Relaxed structures from a DFT study of Cl on O's site next to N on O's site in ZrO2 (P21/c); at a 3-fold site of O

They can include metastable forms, forms that only their symmetry keeps from distorting, and reference structures, such as a clean host or a free molecule. Many lattices were held, and may come from another functional. Learned potentials proposed many of the starting structures, and made any amorphous part.

A supercell with the defect (1 Cl, 1 N, 46 O and 24 Zr atoms, charge +3, net moment 1 μB), relaxed in r2SCAN:
72
Lattice="-6.0151 5.2249 5.2704 -6.0151 -5.2249 5.2704 3.43 0 10.5114" pbc="T T T"
O -3.452 1.02 3.434
Zr -1.788 -0.199 3.72
Zr -4.674 -2.8 4.156
Zr -4.773 2.362 4.209
O -2.967 -1.693 4.467
O -1.089 1.253 5.143
O -0.61 -1.298 5.341
O -5.817 -1.256 5.374
O -5.839 3.972 5.385
O -3.989 -3.41 6.116
O -3.9 1.755 6.098
Zr -2.24 -2.339 6.37
Zr -2.043 2.677 6.406
Zr -5.213 -4.964 6.709
Zr -5.105 0.196 6.795
Zr 0.088 0.176 6.775
O -3.356 -0.805 7.068
O -6.683 -3.879 7.793
O -6.774 1.308 7.784
O -1.472 1.299 7.819
O -6.217 -1.368 7.963
O -1.053 -1.322 7.995
O -6.26 3.863 7.993
O -4.269 -4.49 8.605
O 0.853 0.937 8.638
O -9.471 0.934 8.7
O -4.542 0.688 8.79
Cl -3.545 3.137 8.782
Zr -7.731 -0.212 8.956
Zr -2.666 -0.217 9.019
Zr 2.537 -0.183 8.956
Zr -5.492 -2.857 9.384
Zr -5.789 2.311 9.401
O -3.745 -1.842 9.643
O -9.231 -1.376 10.086
O -7.196 1.228 10.443
O -1.986 1.28 10.436
O -6.633 -1.329 10.552
O -1.49 -1.244 10.64
O -4.781 1.819 11.226
O -4.767 -3.513 11.275
O 0.373 1.693 11.266
N -9.345 -0.839 11.356
Zr -3.054 -2.391 11.629
Zr -3.009 2.766 11.702
Zr -5.933 0.223 12.003
Zr -0.83 0.224 12.048
O -4.247 -0.869 12.306
O -4.203 4.337 12.255
O 0.854 -0.887 12.36
O -2.374 -3.885 13.025
O -7.532 1.388 13.021
O -2.416 1.338 13.069
O -7.06 -1.265 13.208
O -1.941 -1.324 13.278
O -1.924 3.855 13.301
O -5.213 0.936 13.883
Zr -3.525 -0.221 14.26
Zr -8.425 0.066 14.281
Zr -6.403 -2.837 14.697
Zr -6.345 2.479 14.673
O -4.769 -1.638 15.038
O -4.684 3.549 14.973
O -2.848 -3.936 15.652
O -7.91 1.347 15.714
O -2.833 1.282 15.674
O -7.61 -1.228 15.907
O -5.594 1.665 16.553
Zr -3.939 -2.39 16.882
Zr -3.964 2.854 16.885
Zr -6.817 0.225 17.361
O -5.229 -1.057 17.798

A supercell with the defect (1 Cl, 1 N, 46 O and 24 Zr atoms, charge +3, net moment 1 μB), relaxed in HSE06:
72
Lattice="-6.0151 5.2249 5.2704 -6.0151 -5.2249 5.2704 3.43 0 10.5114" pbc="T T T"
O -3.45 1.026 3.42
Zr -1.792 -0.203 3.719
Zr -4.671 -2.8 4.155
Zr -4.773 2.358 4.21
O -2.976 -1.678 4.483
O -1.08 1.251 5.141
O -0.619 -1.304 5.348
O -5.829 -1.258 5.379
O -5.848 3.972 5.391
O -3.978 -3.426 6.09
O -3.89 1.736 6.078
Zr -2.244 -2.339 6.368
Zr -2.044 2.672 6.402
Zr -5.21 -4.954 6.706
Zr -5.1 0.195 6.798
Zr 0.093 0.174 6.779
O -3.369 -0.831 7.09
O -6.671 -3.877 7.79
O -6.763 1.307 7.785
O -1.464 1.304 7.813
O -6.229 -1.364 7.969
O -1.064 -1.32 8.003
O -6.272 3.86 8.002
O -4.256 -4.472 8.585
O 0.861 0.95 8.623
O -9.464 0.946 8.682
O -4.526 0.707 8.767
Cl -3.548 3.152 8.783
Zr -7.735 -0.207 8.949
Zr -2.667 -0.219 9.019
Zr 2.535 -0.183 8.955
Zr -5.494 -2.856 9.391
Zr -5.782 2.305 9.404
O -3.767 -1.814 9.673
O -9.234 -1.374 10.095
O -7.179 1.223 10.438
O -1.974 1.285 10.432
O -6.645 -1.334 10.556
O -1.503 -1.241 10.647
O -4.77 1.807 11.214
O -4.753 -3.539 11.255
O 0.38 1.684 11.253
N -9.357 -0.862 11.356
Zr -3.059 -2.388 11.627
Zr -3.008 2.765 11.705
Zr -5.929 0.223 12.01
Zr -0.824 0.226 12.052
O -4.263 -0.888 12.33
O -4.216 4.316 12.279
O 0.846 -0.898 12.377
O -2.365 -3.888 13.019
O -7.521 1.389 13.018
O -2.406 1.337 13.064
O -7.072 -1.259 13.21
O -1.953 -1.324 13.283
O -1.934 3.854 13.307
O -5.202 0.952 13.87
Zr -3.531 -0.224 14.261
Zr -8.422 0.076 14.276
Zr -6.4 -2.84 14.699
Zr -6.338 2.485 14.678
O -4.695 3.569 14.995
O -4.779 -1.627 15.053
O -2.838 -3.934 15.647
O -2.825 1.283 15.67
O -7.9 1.356 15.703
O -7.629 -1.219 15.914
O -5.588 1.662 16.54
Zr -3.944 -2.384 16.881
Zr -3.966 2.857 16.886
Zr -6.814 0.232 17.359
O -5.23 -1.05 17.797

A supercell with the defect (1 Cl, 1 N, 46 O and 24 Zr atoms, charge +3, net moment 1 μB), relaxed in PBEsol:
72
Lattice="-6.0151 5.2249 5.2704 -6.0151 -5.2249 5.2704 3.43 0 10.5114" pbc="T T T"
O -3.454 1.015 3.432
Zr -1.786 -0.204 3.719
Zr -4.674 -2.809 4.156
Zr -4.778 2.353 4.208
O -2.97 -1.691 4.47
O -1.086 1.253 5.147
O -0.611 -1.297 5.34
O -5.819 -1.259 5.376
O -5.842 3.971 5.379
O -3.975 -3.424 6.102
O -3.896 1.749 6.09
Zr -2.233 -2.333 6.365
Zr -2.044 2.687 6.412
Zr -5.211 -4.963 6.705
Zr -5.106 0.202 6.796
Zr 0.086 0.184 6.778
O -3.365 -0.816 7.075
O -6.681 -3.877 7.797
O -6.776 1.306 7.784
O -1.47 1.302 7.821
O -6.217 -1.367 7.967
O -1.059 -1.321 7.996
O -6.259 3.862 7.991
O -4.263 -4.48 8.596
O 0.856 0.941 8.636
O -9.466 0.934 8.694
O -4.531 0.704 8.775
Cl -3.541 3.139 8.78
Zr -7.728 -0.216 8.954
Zr -2.662 -0.222 9.018
Zr 2.537 -0.19 8.954
Zr -5.496 -2.864 9.389
Zr -5.787 2.307 9.397
O -3.759 -1.825 9.659
O -9.243 -1.369 10.098
O -7.192 1.227 10.442
O -1.983 1.28 10.437
O -6.638 -1.327 10.556
O -1.494 -1.242 10.64
O -4.775 1.814 11.218
O -4.758 -3.522 11.271
O 0.375 1.693 11.266
N -9.363 -0.851 11.364
Zr -3.051 -2.383 11.629
Zr -3.004 2.771 11.702
Zr -5.934 0.231 12.003
Zr -0.833 0.23 12.05
O -4.256 -0.877 12.318
O -4.213 4.326 12.271
O 0.85 -0.888 12.366
O -2.37 -3.887 13.024
O -7.523 1.392 13.02
O -2.415 1.337 13.069
O -7.061 -1.262 13.214
O -1.944 -1.327 13.278
O -1.925 3.852 13.3
O -5.206 0.941 13.879
Zr -3.525 -0.23 14.26
Zr -8.422 0.066 14.275
Zr -6.405 -2.841 14.7
Zr -6.345 2.473 14.674
O -4.773 -1.636 15.045
O -4.692 3.556 14.983
O -2.846 -3.937 15.652
O -7.907 1.349 15.711
O -2.834 1.278 15.674
O -7.617 -1.224 15.909
O -5.593 1.667 16.55
Zr -3.936 -2.386 16.883
Zr -3.965 2.862 16.885
Zr -6.817 0.23 17.358
O -5.23 -1.055 17.798

A supercell with the defect (1 Cl, 1 N, 46 O and 24 Zr atoms, charge +3, net moment 1 μB), relaxed in RPBE:
72
Lattice="-6.0151 5.2249 5.2704 -6.0151 -5.2249 5.2704 3.43 0 10.5114" pbc="T T T"
O -3.449 1.021 3.445
Zr -1.785 -0.204 3.721
Zr -4.676 -2.806 4.156
Zr -4.775 2.36 4.209
O -2.963 -1.701 4.457
O -1.098 1.253 5.144
O -0.599 -1.293 5.336
O -5.808 -1.254 5.373
O -5.836 3.971 5.382
O -3.995 -3.402 6.14
O -3.906 1.766 6.11
Zr -2.237 -2.335 6.372
Zr -2.041 2.685 6.411
Zr -5.212 -4.971 6.715
Zr -5.105 0.202 6.793
Zr 0.089 0.181 6.77
O -3.345 -0.784 7.049
O -6.692 -3.878 7.796
O -6.782 1.309 7.781
O -1.476 1.296 7.822
O -6.206 -1.372 7.96
O -1.042 -1.325 7.989
O -6.247 3.861 7.988
O -4.286 -4.516 8.632
O 0.853 0.931 8.647
O -9.468 0.934 8.705
O -4.55 0.674 8.81
Cl -3.539 3.122 8.781
Zr -7.723 -0.215 8.954
Zr -2.664 -0.219 9.019
Zr 2.54 -0.185 8.954
Zr -5.492 -2.862 9.381
Zr -5.787 2.312 9.403
O -3.728 -1.865 9.617
O -9.234 -1.363 10.095
O -7.206 1.231 10.446
O -1.996 1.274 10.439
O -6.622 -1.325 10.55
O -1.479 -1.245 10.637
O -4.788 1.833 11.238
O -4.778 -3.491 11.291
O 0.372 1.694 11.274
N -9.341 -0.828 11.371
Zr -3.051 -2.388 11.628
Zr -3.007 2.772 11.699
Zr -5.934 0.227 11.998
Zr -0.832 0.228 12.049
O -4.188 4.357 12.228
O -4.235 -0.852 12.283
O 0.856 -0.885 12.35
O -2.379 -3.882 13.027
O -7.544 1.387 13.023
O -2.423 1.341 13.072
O -7.048 -1.269 13.21
O -1.932 -1.326 13.278
O -1.913 3.854 13.299
O -5.217 0.928 13.888
Zr -3.523 -0.224 14.259
Zr -8.43 0.056 14.283
Zr -6.405 -2.841 14.697
Zr -6.351 2.471 14.67
O -4.766 -1.642 15.027
O -4.679 3.536 14.952
O -2.854 -3.938 15.654
O -7.919 1.338 15.72
O -2.841 1.278 15.674
O -7.6 -1.233 15.904
O -5.592 1.66 16.555
Zr -3.934 -2.389 16.881
Zr -3.965 2.856 16.882
Zr -6.818 0.225 17.36
O -5.231 -1.064 17.798

A supercell with the defect (1 Cl, 1 N, 94 O and 48 Zr atoms, charge +3, net moment 1 μB), relaxed in r2SCAN:
144
Lattice="-4.2917 -10.4497 -5.2508 4.2917 -10.4497 5.2508 -11.1685 5.2249 5.2802" pbc="T T T"
Zr -3.398 -10.225 -3.738
O -4.956 -9.084 -2.732
O -4.482 -11.784 -2.506
O -4.449 -6.534 -2.539
O -2.659 -14.814 -1.826
O -2.65 -9.59 -1.797
O -7.73 -9.427 -1.804
O -2.616 -4.325 -1.849
Zr -5.968 -5.339 -1.564
Zr -6.024 -10.64 -1.529
Zr -3.828 -13.297 -1.098
Zr -9.079 -8.093 -1.065
Zr -3.794 -8.036 -1.117
O -2.144 -17.386 -0.753
O -2.081 -12.215 -0.81
O -7.212 -12.116 -0.762
O -12.417 -6.987 -0.804
O -2.08 -6.964 -0.825
O -7.502 -6.598 -0.451
O -0.25 -19.636 -0.126
O -0.33 -14.469 -0.091
O -5.404 -14.394 -0.092
O -10.557 -9.176 -0.088
O -5.397 -9.159 -0.104
O -0.232 -9.21 -0.111
O -10.568 -3.955 -0.084
O -0.265 -3.978 -0.105
O -5.366 -3.921 -0.11
O -4.882 -11.703 0.129
O -10.143 -6.491 0.133
O -4.944 -6.501 0.055
O -3.056 -13.985 0.815
O -3.084 -8.694 0.823
N -7.642 -6.067 0.817
O -3.045 -3.471 0.804
O -8.201 -8.694 0.851
O -13.393 -3.461 0.864
O -8.248 -3.441 0.85
Zr -1.336 -18.072 1.112
Zr -6.446 -12.836 1.146
Zr -1.365 -12.844 1.118
Zr -11.707 -7.618 1.121
Zr -1.329 -7.634 1.11
Zr -11.656 -2.385 1.13
Zr -1.327 -2.374 1.112
Zr -6.487 -2.343 1.081
Zr -6.354 -7.764 1.161
Zr 0.943 -15.453 1.5
Zr 0.914 -10.252 1.506
Zr -9.51 -4.968 1.463
Zr -4.208 -5.004 1.488
Zr 0.862 -5.019 1.527
Zr -4.242 0.246 1.546
Zr -4.257 -15.468 1.564
Zr -9.395 -10.254 1.568
Zr -4.21 -10.256 1.551
O -7.652 -11.297 1.838
O -2.511 -11.329 1.833
O -12.841 -6.075 1.825
O -2.516 -6.092 1.802
O -7.655 -0.84 1.811
O -2.539 -0.879 1.863
O -2.596 -16.686 1.996
O -5.809 -14.348 2.549
O -0.663 -14.335 2.514
O -11.069 -9.139 2.524
O -0.668 -9.116 2.513
O -0.695 -3.872 2.525
O -5.8 -3.831 2.491
O -5.839 1.342 2.548
O -5.771 -9.148 2.572
O -10.975 -3.87 2.559
O -10.537 -11.821 2.747
O -0.18 -11.794 2.731
O -10.549 -6.593 2.745
O -0.219 -6.574 2.749
O -5.356 -6.5 2.701
O -5.364 -17.037 2.779
O -5.342 -11.799 2.768
O -10.495 -1.345 2.767
O -5.331 -1.315 2.759
O -3.441 -14.736 3.431
O 1.682 -9.552 3.378
O -8.556 -4.468 3.35
O -3.521 -4.334 3.443
O -8.674 -14.82 3.479
O -8.816 -9.744 3.533
O -3.468 -9.552 3.468
O -8.672 0.847 3.473
Cl -7.858 -7.291 3.559
Zr -6.948 -15.902 3.743
Zr -12.131 -10.73 3.737
Zr -1.739 -10.648 3.744
Zr -1.774 -5.429 3.746
Zr -6.938 -0.227 3.743
Zr -6.959 -10.693 3.774
Zr -12.102 -5.445 3.756
Zr -6.698 -5.141 3.754
Zr -12.064 -0.227 3.766
Zr 0.511 -13.246 4.15
Zr -10.107 -8.168 4.14
Zr -9.852 -13.278 4.179
Zr -4.669 -13.267 4.167
Zr -4.669 -8.055 4.187
Zr 0.459 -8.071 4.153
Zr -9.824 -2.855 4.165
Zr -4.582 -2.729 4.178
Zr -9.849 2.384 4.191
O -8.087 -12.245 4.449
O -2.944 -12.165 4.448
O 2.213 -12.155 4.432
O -8.083 -1.791 4.419
O -2.986 -6.928 4.464
O -6.272 -9.183 5.182
O -1.113 -9.158 5.16
O -6.167 -3.865 5.182
O -10.937 -11.732 5.383
O -5.787 -11.714 5.386
O -0.607 -11.684 5.369
O -10.925 -6.543 5.369
O -0.637 -6.488 5.386
O -5.887 -6.439 5.375
O -10.911 -1.312 5.383
O -5.78 -1.245 5.39
O -10.928 3.956 5.392
O 1.254 -8.76 6.025
O -9.085 -8.642 5.987
O -9.034 -3.555 6.009
O -3.96 -8.678 6.091
O -3.889 -3.455 6.104
O -9.116 1.725 6.097
Zr -7.305 -7.68 6.448
Zr -2.2 -7.611 6.37
Zr -7.359 -2.384 6.376
Zr -5.11 -10.248 6.799
Zr -5.087 -4.985 6.816
O -8.509 -6.123 6.994
O -8.505 -11.279 7.057
O -3.386 -6.09 7.082
O -8.593 -0.93 7.091
O -6.696 -9.104 7.805
O -6.687 -3.891 7.769
O -6.205 -6.584 8.017
Zr -7.766 -5.427 8.982
